Relaxed crystal structures

Ta5Pt (C2/m), relaxed in r2SCAN:
{"group": "C2/m", "cell": {"a": 10.243, "b": 3.375, "c": 6.396, "beta": 108.74}, "sites": [["Ta", "2a", 0, 0, 0], ["Ta", "4i", 0.3319, 0, 0.6677], ["Ta", "4i", 0.335, 0, 0.166], ["Pt", "2c", 0, 0, 0.5]]}

TiTa5 (P21/m), relaxed in r2SCAN:
{"group": "P2_1/m", "cell": {"a": 5.722, "b": 4.652, "c": 8.552, "beta": 109.57}, "sites": [["Ti", "2e", 0.1256, 0.25, 0.2525], ["Ta", "2e", 0.1177, 0.25, 0.585], ["Ta", "2e", 0.1294, 0.25, 0.9193], ["Ta", "2e", 0.6177, 0.25, 0.5816], ["Ta", "2e", 0.6252, 0.25, 0.249], ["Ta", "2e", 0.6318, 0.25, 0.9154]]}

Ta7Co6 (R-3m), relaxed in r2SCAN:
{"group": "R-3m", "cell": {"a": 4.94, "c": 26.118}, "sites": [["Ta", "3a", 0, 0, 0], ["Ta", "6c", 0, 0, 0.1658], ["Ta", "6c", 0, 0, 0.346], ["Ta", "6c", 0, 0, 0.4501], ["Co", "18h", 0.1627, 0.8373, 0.7449]]}

Ta5GaSn2 (I4/mcm), relaxed in r2SCAN:
{"group": "I4/mcm", "cell": {"a": 10.58, "c": 5.173}, "sites": [["Ta", "4b", 0, 0.5, 0.25], ["Ta", "16k", 0.0708, 0.2183, 0], ["Ga", "4a", 0, 0, 0.25], ["Sn", "8h", 0.1689, 0.6689, 0]]}

Ta4In (C2/m), relaxed in r2SCAN:
{"group": "C2/m", "cell": {"a": 13.672, "b": 4.763, "c": 2.888, "beta": 96.9}, "sites": [["Ta", "4i", 0.2074, 0, 0.8056], ["Ta", "4i", 0.3965, 0, 0.5795], ["In", "2a", 0, 0, 0]]}

Ta4In (R-3m), relaxed in r2SCAN:
{"group": "R-3m", "cell": {"a": 4.737, "c": 14.402}, "sites": [["In", "3a", 0, 0, 0], ["Ta", "6c", 0, 0, 0.204], ["Ta", "6c", 0, 0, 0.4062]]}
